Relaxed surfaces of Mn3GeAs2 (P63/mmc)

Miller indices refer to the conventional cell with roughly a = 3.8 Å, c = 16.4 Å. A slab's termination, or an adsorbate's site, needn't be the most stable one. Unless it was free, the lattice is the bulk crystal's, which may come from another functional.

A (10-13) slab (32 As, 16 Ge and 48 Mn atoms, net moment 165.4 μB), relaxed in r2SCAN with the first 42 atoms held:
96
Lattice="7.4168 0 0 1.8542 19.6372 0 0 0 25.4809" pbc="T T F"
As 3.708 5.132 11.087
As 7.417 5.132 11.087
Ge 1.854 11.708 11.104
Ge 5.563 11.708 11.104
As 3.708 18.284 11.121
As 7.417 18.284 11.121
Mn 1.854 3.382 11.331
Mn 5.563 3.382 11.331
Mn 3.708 9.953 11.345
Mn 7.417 9.953 11.345
Mn 1.854 16.486 11.338
Mn 5.563 16.486 11.338
Ge 3.708 1.627 11.571
Ge 7.417 1.627 11.571
As 1.854 8.203 11.588
As 5.563 8.203 11.588
As 3.708 14.688 11.554
As 7.417 14.688 11.554
Mn 1.854 5.879 12.737
Mn 5.563 5.879 12.737
Mn 3.708 12.412 12.73
Mn 7.417 12.412 12.73
Mn 1.854 18.984 12.744
Mn 5.563 18.984 12.744
As 1.854 3.556 13.886
As 5.563 3.556 13.886
Ge 3.708 10.132 13.903
Ge 7.417 10.132 13.903
As 1.854 16.708 13.92
As 5.563 16.708 13.92
Mn 3.708 1.806 14.129
Mn 7.417 1.806 14.129
Mn 1.854 8.377 14.143
Mn 5.563 8.377 14.143
Mn 3.708 14.91 14.136
Mn 7.417 14.91 14.136
Ge 1.854 0.051 14.369
Ge 5.563 0.051 14.369
As 3.708 6.627 14.386
As 7.417 6.627 14.386
As 1.854 13.112 14.352
As 5.563 13.112 14.352
As 3.719 10.804 7.571
As 3.707 0.019 8.178
As 1.93 6.769 8.242
As 7.422 0.124 8.266
As 5.489 6.778 8.252
Ge 7.423 13.588 8.281
Mn 7.414 5.029 8.536
Ge 2.072 3.256 8.597
Ge 5.352 3.253 8.596
Mn 3.714 5.048 8.562
As 7.424 9.825 8.618
Mn 1.525 11.722 8.593
Mn 5.905 11.723 8.593
Ge 3.712 13.089 8.577
Mn 3.703 17.925 8.639
Mn 7.426 17.95 8.647
As 1.833 16.291 8.775
As 5.585 16.307 8.782
Mn 2.337 9.159 8.856
Mn 5.095 9.166 8.885
Mn 7.421 2.382 9.168
Mn 2.042 0.84 9.856
Mn 5.376 0.846 9.858
Mn 7.422 7.447 9.9
Mn 1.825 14.08 9.94
Mn 5.596 14.077 9.942
Mn 3.706 7.294 10.096
Mn 1.852 11.051 15.403
Mn 7.452 4.254 15.545
Mn 3.668 4.256 15.555
Mn 5.561 10.831 15.607
Mn 3.728 17.423 15.597
Mn 7.394 17.422 15.601
Mn 3.309 9.236 16.486
Mn 7.814 9.231 16.472
As 3.7 2.011 16.668
As 7.422 2.013 16.684
Mn 1.847 0.405 16.817
Mn 5.567 0.417 16.812
Mn 5.564 13.341 16.829
As 3.644 15.096 16.766
As 7.481 15.097 16.788
Mn 4.057 6.574 16.922
Mn 7.066 6.57 16.924
Ge 5.562 8.517 16.913
Mn 1.854 13.377 16.908
Ge 1.851 18.324 17.017
As 5.562 4.693 17.222
As 3.65 11.585 17.227
As 7.474 11.587 17.225
Ge 5.563 18.371 17.247
As 1.851 5.105 17.321
Ge 1.851 7.596 17.501
Mn 5.56 16.06 17.943

A (10-13) slab (16 As, 8 Ge and 24 Mn atoms, net moment 85.6 μB), relaxed in r2SCAN with the first 24 atoms held:
48
Lattice="3.7084 0 0 1.8542 19.6372 0 0 0 24.3319" pbc="T T F"
Mn 3.708 7.455 9.946
Mn 1.854 13.988 9.938
Mn 1.854 0.922 9.953
As 3.708 5.132 11.095
Ge 1.854 11.708 11.112
As 3.708 18.284 11.129
Mn 1.854 3.382 11.338
Mn 1.854 16.486 11.345
Mn 3.708 9.953 11.352
Ge 3.708 1.627 11.578
As 1.854 8.203 11.595
As 3.708 14.688 11.561
Mn 1.854 5.879 12.744
Mn 3.708 12.412 12.737
Mn 1.854 18.984 12.751
As 1.854 3.556 13.893
Ge 3.708 10.132 13.91
As 1.854 16.708 13.927
Mn 3.708 1.806 14.136
Mn 3.708 14.91 14.143
Mn 1.854 8.377 14.15
Ge 1.854 0.051 14.376
As 3.708 6.627 14.393
As 1.854 13.112 14.359
Mn 3.709 15.363 7.314
Mn 3.709 2.316 7.392
Mn 1.854 8.858 7.373
As 3.708 0.064 8.225
As 1.855 6.6 8.194
Ge 3.708 13.13 8.23
Mn 3.709 4.967 8.583
Mn 1.854 11.518 8.638
Mn 3.708 18.058 8.601
Ge 1.855 3.245 8.737
As 3.708 9.817 8.716
As 1.855 16.306 8.664
Mn 3.709 4.337 15.593
Mn 1.855 10.882 15.6
Mn 3.708 17.404 15.589
As 3.709 2.074 16.708
Ge 1.856 8.617 16.72
As 3.707 15.155 16.701
Mn 1.855 0.474 16.804
Mn 1.853 13.491 16.819
Mn 3.711 6.893 16.871
Ge 1.854 18.375 16.966
As 3.709 11.696 17.148
As 1.857 5.157 17.164
